Relaxed structures: Fm-3m AcH2(111) on P-6m2 GaSe(0001)

3 cells of AcH2(111) on 4 of GaSe(0001), with [11-2] along [11-20]; the film is strained by +4.0% and +4.0% in the plane and −1.5% along its normal. The learned potential PET-MAD placed the film on the substrate, for up to three pairs of terminations. DFT then relaxed up to 6 Å on each side of the interface, with the rest of the substrate held and the rest of the film rigid, and the same atoms of each slab alone.

The interface (12 Ac, 32 Ga, 24 H and 32 Se atoms), relaxed in r2SCAN+rVV10:
100
Lattice="7.5196 0 0 -3.7598 6.5122 0 0 0 56" pbc="T T F"
Se -0.001 0.003 6.642
Se 3.759 0.003 6.642
Se -1.881 3.259 6.642
Se 1.879 3.259 6.642
Ga -0.002 2.173 7.803
Ga 3.758 2.173 7.803
Ga -1.882 5.429 7.803
Ga 1.878 5.429 7.803
Ga 0.001 2.171 10.244
Ga 3.761 2.171 10.244
Ga -1.879 5.427 10.244
Ga 1.881 5.427 10.244
Se 0 0 11.405
Se 3.76 0 11.405
Se -1.88 3.256 11.405
Se 1.88 3.256 11.405
Se 1.88 1.085 14.672
Se 5.64 1.085 14.672
Se 0 4.341 14.672
Se 3.76 4.341 14.672
Ga 0 0 15.83
Ga 3.76 0 15.83
Ga -1.88 3.256 15.83
Ga 1.88 3.256 15.83
Ga 0 0 18.262
Ga 3.76 0 18.262
Ga -1.88 3.256 18.262
Ga 1.88 3.256 18.262
Se 1.88 1.085 19.42
Se 5.64 1.085 19.42
Se 0 4.341 19.42
Se 3.76 4.341 19.42
Se 0 0 22.687
Se 3.76 0 22.687
Se -1.88 3.256 22.687
Se 1.88 3.256 22.687
Ga 0 2.171 23.844
Ga 3.76 2.171 23.844
Ga -1.88 5.427 23.844
Ga 1.88 5.427 23.844
Ga 0 2.171 26.276
Ga 3.76 2.171 26.276
Ga -1.88 5.427 26.276
Ga 1.88 5.427 26.276
Se 0 0 27.433
Se 3.76 0 27.433
Se -1.88 3.256 27.433
Se 1.88 3.256 27.433
Se 1.88 1.085 30.7
Se 5.64 1.085 30.7
Se 0 4.341 30.7
Se 3.76 4.341 30.7
Ga 3.758 0.001 31.854
Ga -1.876 3.258 31.855
Ga 1.881 3.257 31.863
Ga 3.761 6.509 31.855
Ga 3.704 0.054 34.301
Ga 1.881 3.242 34.33
Ga -1.788 3.25 34.301
Ga 3.729 6.418 34.3
Se 5.635 1.068 35.442
Se 1.768 1.049 35.581
Se 3.837 4.247 35.578
Se 0.033 4.438 35.579
H 3.172 1.06 38.222
H -0.667 3.176 38.206
H 3.086 5.444 38.215
Ac 1.863 3.229 38.425
Ac -1.895 5.397 38.456
Ac 5.624 1.056 38.66
H 0.653 1.058 39.263
H 4.348 3.264 39.264
H 0.59 5.359 39.264
H 1.866 3.226 40.955
H -1.896 5.398 40.986
H 5.623 1.056 41.137
Ac 0.632 1.064 41.85
Ac 4.361 3.245 41.85
Ac 0.607 5.381 41.85
H 3.116 1.056 42.659
H -0.644 3.226 42.659
H 3.116 5.397 42.659
H 0.618 1.059 44.402
H 4.378 3.23 44.402
H 0.618 5.401 44.402
Ac 3.124 1.061 45.145
Ac -0.636 3.232 45.145
Ac 3.124 5.403 45.145
H 5.628 1.061 46.008
H 1.868 3.232 46.008
H -1.892 5.403 46.008
H 3.12 1.07 47.733
H -0.639 3.24 47.733
H 3.12 5.411 47.733
Ac 5.63 1.068 48.501
Ac 1.87 3.239 48.501
Ac -1.889 5.41 48.501
H 0.614 1.068 49.207
H 4.374 3.239 49.207
H 0.614 5.409 49.207

The strained slab of Fm-3m AcH2(111) alone (12 Ac and 24 H atoms), relaxed in r2SCAN+rVV10:
36
Lattice="7.5196 0 0 -3.7598 6.5122 0 0 0 25.6" pbc="T T F"
H 3.112 1.054 7.005
H -0.648 3.224 7.005
H 3.112 5.395 7.005
Ac 5.618 1.052 7.882
Ac 1.858 3.223 7.882
Ac -1.902 5.394 7.882
H 0.605 1.053 8.522
H 4.365 3.224 8.522
H 0.605 5.395 8.522
H 5.619 1.055 10.319
H 1.859 3.226 10.319
H -1.9 5.396 10.319
Ac 0.606 1.054 11.107
Ac 4.366 3.225 11.107
Ac 0.606 5.396 11.107
H 3.11 1.052 11.938
H -0.65 3.223 11.938
H 3.11 5.394 11.938
H 0.611 1.056 13.681
H 4.371 3.227 13.681
H 0.611 5.397 13.681
Ac 3.117 1.058 14.425
Ac -0.642 3.228 14.425
Ac 3.117 5.399 14.425
H 5.621 1.058 15.287
H 1.861 3.228 15.287
H -1.898 5.399 15.287
H 3.114 1.066 17.012
H -0.646 3.237 17.012
H 3.114 5.408 17.012
Ac 5.623 1.065 17.78
Ac 1.863 3.235 17.78
Ac -1.896 5.406 17.78
H 0.607 1.064 18.487
H 4.367 3.235 18.487
H 0.608 5.406 18.487

The interface (12 Ac, 32 Ga, 24 H and 32 Se atoms), relaxed in r2SCAN+rVV10:
100
Lattice="7.5196 0 0 -3.7598 6.5122 0 0 0 56" pbc="T T F"
Se 1.879 1.089 6.644
Se 5.638 1.089 6.644
Se -0.001 4.345 6.644
Se 3.759 4.345 6.644
Ga 3.757 0.003 7.806
Ga 7.517 0.003 7.806
Ga 1.877 3.259 7.806
Ga 5.637 3.259 7.806
Ga 0.001 0 10.247
Ga 3.761 0 10.247
Ga -1.879 3.256 10.247
Ga 1.881 3.256 10.247
Se 1.88 1.085 11.407
Se 5.64 1.085 11.407
Se 0 4.341 11.407
Se 3.76 4.341 11.407
Se 0 0 14.674
Se 3.76 0 14.674
Se -1.88 3.256 14.674
Se 1.88 3.256 14.674
Ga 0 2.171 15.832
Ga 3.76 2.171 15.832
Ga -1.88 5.427 15.832
Ga 1.88 5.427 15.832
Ga 0 2.171 18.263
Ga 3.76 2.171 18.263
Ga -1.88 5.427 18.263
Ga 1.88 5.427 18.263
Se 0 0 19.42
Se 3.76 0 19.42
Se -1.88 3.256 19.42
Se 1.88 3.256 19.42
Se 1.88 1.085 22.687
Se 5.64 1.085 22.687
Se 0 4.341 22.687
Se 3.76 4.341 22.687
Ga 0 0 23.845
Ga 3.76 0 23.845
Ga -1.88 3.256 23.845
Ga 1.88 3.256 23.845
Ga 0 0 26.277
Ga 3.76 0 26.277
Ga -1.88 3.256 26.277
Ga 1.88 3.256 26.277
Se 1.88 1.085 27.435
Se 5.64 1.085 27.435
Se 0 4.341 27.435
Se 3.76 4.341 27.435
Se 0 0 30.702
Se 3.76 0 30.702
Se -1.88 3.256 30.702
Se 1.88 3.256 30.702
Ga 0.001 2.172 31.865
Ga 3.764 2.172 31.857
Ga -1.881 5.428 31.857
Ga 1.881 5.424 31.856
Ga -0.001 2.157 34.329
Ga 3.851 2.166 34.301
Ga 1.845 5.333 34.299
Ga -1.936 5.482 34.301
Se -0.006 6.497 35.442
Se 1.955 3.161 35.575
Se -1.846 3.353 35.577
Se 3.646 6.476 35.577
H 4.969 2.072 38.197
H 1.203 4.341 38.216
H -2.471 6.469 38.218
Ac -0.02 2.125 38.426
Ac 3.741 4.293 38.456
Ac -0.019 6.465 38.66
H 2.465 2.16 39.263
H -1.294 4.255 39.264
H 2.53 6.466 39.262
H -0.017 2.122 40.954
H 3.739 4.294 40.986
H -0.02 6.463 41.137
Ac 2.477 2.141 41.85
Ac -1.278 4.276 41.849
Ac 2.508 6.472 41.849
H 4.992 2.122 42.659
H 1.232 4.293 42.659
H -2.527 6.463 42.659
H 2.494 2.126 44.402
H -1.266 4.296 44.402
H 2.494 6.467 44.402
Ac 5 2.128 45.145
Ac 1.24 4.298 45.145
Ac -2.519 6.469 45.145
H -0.016 2.128 46.008
H 3.744 4.298 46.008
H -0.016 6.469 46.008
H 4.996 2.136 47.733
H 1.237 4.307 47.733
H -2.523 6.477 47.733
Ac -0.013 2.134 48.501
Ac 3.746 4.305 48.501
Ac -0.013 6.476 48.501
H 2.49 2.134 49.207
H -1.269 4.305 49.207
H 2.49 6.476 49.207
